Relaxed structures: P-421c Pd4Se(110) on C2/m Al2O3(100)

2 cells of Pd4Se(110) on 5 of Al2O3(100), with [001] along [001]; the film is strained by −1.2% and −2.4% in the plane and +2.2% along its normal. The learned potential PET-MAD placed the film on the substrate, for up to three pairs of terminations. DFT then relaxed up to 6 Å on each side of the interface, with the rest of the substrate held and the rest of the film rigid, and the same atoms of each slab alone.

The interface (80 Al, 120 O, 64 Pd and 16 Se atoms), relaxed in r2SCAN+rVV10:
280
Lattice="0 5.6097 0 -14.5143 0 0 0 0 50.4" pbc="T T F"
O -13.062 1.139 6.534
O -10.16 1.139 6.534
O -7.257 1.139 6.534
O -4.354 1.139 6.534
O -1.451 1.139 6.534
O -13.063 4.311 6.559
O -10.161 4.311 6.559
O -7.258 4.311 6.559
O -4.355 4.311 6.559
O -1.452 4.311 6.559
Al -11.611 5.534 6.792
Al -8.708 5.534 6.792
Al -5.805 5.534 6.792
Al -2.903 5.534 6.792
Al 0 5.534 6.792
Al -13.062 2.719 7.372
Al -10.159 2.719 7.372
Al -7.256 2.719 7.372
Al -4.354 2.719 7.372
Al -1.451 2.719 7.372
O -11.611 2.703 8.387
O -8.708 2.703 8.387
O -5.805 2.703 8.387
O -2.902 2.703 8.387
O 0.001 2.703 8.387
O -11.611 5.559 8.611
O -8.708 5.559 8.611
O -5.805 5.559 8.611
O -2.902 5.559 8.611
O 0.001 5.559 8.611
Al -13.062 5.522 9.578
Al -10.159 5.522 9.578
Al -7.257 5.522 9.578
Al -4.354 5.522 9.578
Al -1.451 5.522 9.578
Al -11.611 2.798 10.269
Al -8.708 2.798 10.269
Al -5.805 2.798 10.269
Al -2.902 2.798 10.269
Al 0.001 2.798 10.269
O -13.062 3.965 10.362
O -10.159 3.965 10.362
O -7.256 3.965 10.362
O -4.354 3.965 10.362
O -1.451 3.965 10.362
O -13.062 1.454 10.467
O -10.159 1.454 10.467
O -7.256 1.454 10.467
O -4.353 1.454 10.467
O -1.451 1.454 10.467
O -11.611 2.636 12.215
O -8.709 2.636 12.215
O -5.806 2.636 12.215
O -2.903 2.636 12.215
O 0 2.636 12.215
O -11.611 0.106 12.343
O -8.709 0.106 12.343
O -5.806 0.106 12.343
O -2.903 0.106 12.343
O 0 0.106 12.343
Al -13.063 1.284 12.385
Al -10.16 1.284 12.385
Al -7.257 1.284 12.385
Al -4.354 1.284 12.385
Al -1.451 1.284 12.385
Al -11.611 4.162 13.153
Al -8.709 4.162 13.153
Al -5.806 4.162 13.153
Al -2.903 4.162 13.153
Al 0 4.162 13.153
O -13.063 4.113 14.135
O -10.16 4.113 14.135
O -7.257 4.113 14.135
O -4.354 4.113 14.135
O -1.451 4.113 14.135
O -13.063 1.406 14.244
O -10.16 1.406 14.244
O -7.257 1.406 14.244
O -4.354 1.406 14.244
O -1.451 1.406 14.244
Al -11.611 1.357 15.226
Al -8.709 1.357 15.226
Al -5.806 1.357 15.226
Al -2.903 1.357 15.226
Al 0 1.357 15.226
Al -13.063 4.235 15.994
Al -10.16 4.235 15.994
Al -7.257 4.235 15.994
Al -4.354 4.235 15.994
Al -1.451 4.235 15.994
O -11.611 5.413 16.035
O -8.709 5.413 16.035
O -5.806 5.413 16.035
O -2.903 5.413 16.035
O 0 5.413 16.035
O -11.611 2.883 16.164
O -8.709 2.883 16.164
O -5.806 2.883 16.164
O -2.903 2.883 16.164
O 0 2.883 16.164
O -13.063 4.061 17.917
O -10.16 4.061 17.917
O -7.257 4.061 17.917
O -4.354 4.061 17.917
O -1.451 4.061 17.917
O -13.063 1.531 18.045
O -10.16 1.531 18.045
O -7.257 1.531 18.045
O -4.354 1.531 18.045
O -1.451 1.531 18.045
Al -11.611 2.709 18.087
Al -8.709 2.709 18.087
Al -5.806 2.709 18.087
Al -2.903 2.709 18.087
Al 0 2.709 18.087
Al -13.063 5.587 18.855
Al -10.16 5.587 18.855
Al -7.257 5.587 18.855
Al -4.354 5.587 18.855
Al -1.451 5.587 18.855
O -11.611 5.538 19.837
O -8.709 5.538 19.837
O -5.806 5.538 19.837
O -2.903 5.538 19.837
O 0 5.538 19.837
O -11.611 2.831 19.946
O -8.709 2.831 19.946
O -5.806 2.831 19.946
O -2.903 2.831 19.946
O 0 2.831 19.946
Al -13.063 2.782 20.927
Al -10.16 2.782 20.927
Al -7.257 2.782 20.927
Al -4.354 2.782 20.927
Al -1.451 2.782 20.927
Al -11.611 0.05 21.695
Al -8.709 0.05 21.695
Al -5.806 0.05 21.695
Al -2.903 0.05 21.695
Al 0 0.05 21.695
O -13.063 1.228 21.737
O -10.16 1.228 21.737
O -7.257 1.228 21.737
O -4.354 1.228 21.737
O -1.451 1.228 21.737
O -13.063 4.308 21.865
O -10.16 4.308 21.865
O -7.257 4.308 21.865
O -4.354 4.308 21.865
O -1.451 4.308 21.865
O -11.612 5.485 23.62
O -8.71 5.483 23.617
O -5.803 5.485 23.62
O -2.903 5.485 23.622
O -0.004 5.484 23.621
O -11.614 2.969 23.736
O -8.711 2.969 23.728
O -5.803 2.97 23.731
O -2.902 2.971 23.738
O -0.003 2.968 23.737
Al -13.065 4.139 23.809
Al -10.161 4.139 23.805
Al -7.258 4.137 23.805
Al -4.355 4.141 23.808
Al -1.451 4.14 23.81
Al -11.611 1.413 24.524
Al -8.713 1.413 24.516
Al -5.803 1.415 24.519
Al -2.903 1.414 24.524
Al -0.003 1.412 24.524
O -13.065 1.369 25.488
O -10.159 1.374 25.491
O -7.258 1.382 25.477
O -4.353 1.378 25.494
O -1.455 1.377 25.498
O -13.069 4.237 25.684
O -10.158 4.235 25.68
O -7.258 4.236 25.678
O -4.355 4.235 25.689
O -1.451 4.236 25.693
Al -14.512 4.219 26.704
Al -11.612 4.206 26.68
Al -8.707 4.224 26.685
Al -5.812 4.219 26.693
Al -2.905 4.216 26.69
Al -13.069 1.402 27.313
Al -10.158 1.399 27.326
Al -7.256 1.404 27.299
Al -4.377 1.404 27.322
Al -1.436 1.402 27.325
O -14.511 0.182 27.542
O -11.61 0.158 27.545
O -8.698 0.189 27.511
O -5.816 0.18 27.53
O -2.909 0.175 27.545
O -14.511 2.634 27.514
O -11.618 2.62 27.472
O -8.703 2.641 27.513
O -5.818 2.634 27.492
O -2.904 2.631 27.519
Pd -9.773 2.497 30.097
Pd -2.475 2.502 30.123
Pd -10.647 5.337 30.07
Pd -3.401 5.314 30.117
Se -4.806 1.7 30.409
Se -8.367 4.488 30.427
Se -1.097 4.501 30.412
Se -12.07 1.698 30.453
Pd -14.226 2.567 31.072
Pd -6.96 2.569 31.08
Pd -13.482 5.384 31.106
Pd -6.223 5.379 31.063
Pd -8.866 0.721 31.996
Pd -1.604 0.72 32.016
Pd -4.329 3.539 32.006
Pd -11.572 3.558 31.998
Pd -11.494 0.794 32.733
Pd -4.251 0.786 32.719
Pd -8.937 3.588 32.722
Pd -1.679 3.588 32.715
Pd -13.451 2.509 33.766
Pd -6.193 2.507 33.777
Pd -14.242 5.312 33.792
Pd -6.981 5.31 33.769
Se -8.403 1.677 34.262
Se -1.149 1.686 34.266
Se -12.027 4.486 34.27
Se -4.768 4.492 34.265
Pd -10.593 2.538 34.814
Pd -3.342 2.539 34.81
Pd -9.833 5.34 34.809
Pd -2.575 5.341 34.808
Pd -12.537 0.797 35.782
Pd -5.28 0.797 35.782
Pd -7.893 3.594 35.781
Pd -0.635 3.594 35.781
Pd -7.893 0.79 36.55
Pd -0.636 0.79 36.55
Pd -12.537 3.601 36.549
Pd -5.28 3.601 36.549
Pd -9.828 2.533 37.522
Pd -2.57 2.533 37.522
Pd -10.591 5.346 37.517
Pd -3.334 5.346 37.517
Se -12.027 1.673 38.063
Se -4.77 1.673 38.063
Se -8.398 4.478 38.065
Se -1.141 4.478 38.065
Pd -14.22 2.539 38.609
Pd -6.963 2.539 38.609
Pd -13.455 5.337 38.606
Pd -6.198 5.337 38.606
Pd -8.887 0.791 39.584
Pd -1.63 0.791 39.584
Pd -11.527 3.596 39.582
Pd -4.27 3.596 39.582
Pd -11.509 0.774 40.317
Pd -4.252 0.774 40.317
Pd -8.907 3.579 40.322
Pd -1.649 3.579 40.322
Pd -13.46 2.492 41.285
Pd -6.203 2.492 41.285
Pd -14.213 5.3 41.284
Pd -6.956 5.3 41.284
Se -8.396 1.659 41.892
Se -1.139 1.659 41.892
Se -12.024 4.466 41.89
Se -4.766 4.466 41.89
Pd -10.592 2.569 42.378
Pd -3.335 2.569 42.378
Pd -9.831 5.373 42.382
Pd -2.574 5.373 42.382
Pd -12.358 0.77 43.301
Pd -5.101 0.77 43.301
Pd -8.06 3.572 43.296
Pd -0.803 3.572 43.296
Pd -7.643 0.616 43.921
Pd -0.386 0.616 43.921
Pd -12.775 3.43 43.922
Pd -5.518 3.43 43.922

The strained slab of P-421c Pd4Se(110) alone (64 Pd and 16 Se atoms), relaxed in r2SCAN+rVV10:
80
Lattice="0 5.6097 0 -14.5143 0 0 0 0 26.88" pbc="T T F"
Pd -9.762 2.483 6.616
Pd -2.505 2.483 6.616
Pd -10.687 5.287 6.615
Pd -3.43 5.287 6.615
Se -12.089 1.691 6.655
Se -4.832 1.691 6.655
Se -8.359 4.496 6.653
Se -1.102 4.496 6.653
Pd -14.226 2.587 7.44
Pd -6.969 2.587 7.44
Pd -13.48 5.392 7.442
Pd -6.223 5.392 7.442
Pd -8.823 0.654 8.395
Pd -1.566 0.654 8.395
Pd -11.625 3.461 8.396
Pd -4.368 3.461 8.396
Pd -11.506 0.773 9.115
Pd -4.249 0.773 9.115
Pd -8.942 3.577 9.114
Pd -1.685 3.577 9.114
Pd -13.474 2.477 10.151
Pd -6.217 2.477 10.151
Pd -14.233 5.281 10.154
Pd -6.976 5.281 10.154
Se -8.426 1.659 10.625
Se -1.169 1.659 10.625
Se -12.024 4.465 10.627
Se -4.767 4.465 10.627
Pd -10.613 2.508 11.205
Pd -3.356 2.508 11.205
Pd -9.835 5.312 11.201
Pd -2.578 5.311 11.201
Pd -12.547 0.776 12.159
Pd -5.29 0.776 12.159
Pd -7.903 3.573 12.158
Pd -0.646 3.573 12.158
Pd -7.903 0.769 12.927
Pd -0.646 0.769 12.927
Pd -12.548 3.58 12.926
Pd -5.291 3.58 12.926
Pd -9.838 2.512 13.899
Pd -2.581 2.512 13.899
Pd -10.601 5.325 13.894
Pd -3.344 5.325 13.894
Se -12.037 1.652 14.44
Se -4.78 1.652 14.44
Se -8.409 4.457 14.442
Se -1.152 4.457 14.442
Pd -14.231 2.518 14.986
Pd -6.974 2.518 14.986
Pd -13.465 5.316 14.983
Pd -6.208 5.316 14.983
Pd -8.897 0.77 15.961
Pd -1.64 0.77 15.961
Pd -11.537 3.575 15.959
Pd -4.28 3.575 15.959
Pd -11.519 0.753 16.693
Pd -4.262 0.753 16.693
Pd -8.917 3.558 16.698
Pd -1.66 3.558 16.698
Pd -13.47 2.471 17.662
Pd -6.213 2.471 17.662
Pd -14.223 5.279 17.66
Pd -6.966 5.279 17.66
Se -8.406 1.638 18.269
Se -1.149 1.638 18.269
Se -12.034 4.445 18.267
Se -4.777 4.445 18.267
Pd -10.602 2.548 18.755
Pd -3.345 2.548 18.755
Pd -9.842 5.352 18.759
Pd -2.585 5.352 18.759
Pd -12.368 0.749 19.677
Pd -5.111 0.749 19.677
Pd -8.071 3.551 19.672
Pd -0.813 3.551 19.672
Pd -7.653 0.595 20.298
Pd -0.396 0.595 20.298
Pd -12.786 3.409 20.299
Pd -5.529 3.409 20.299
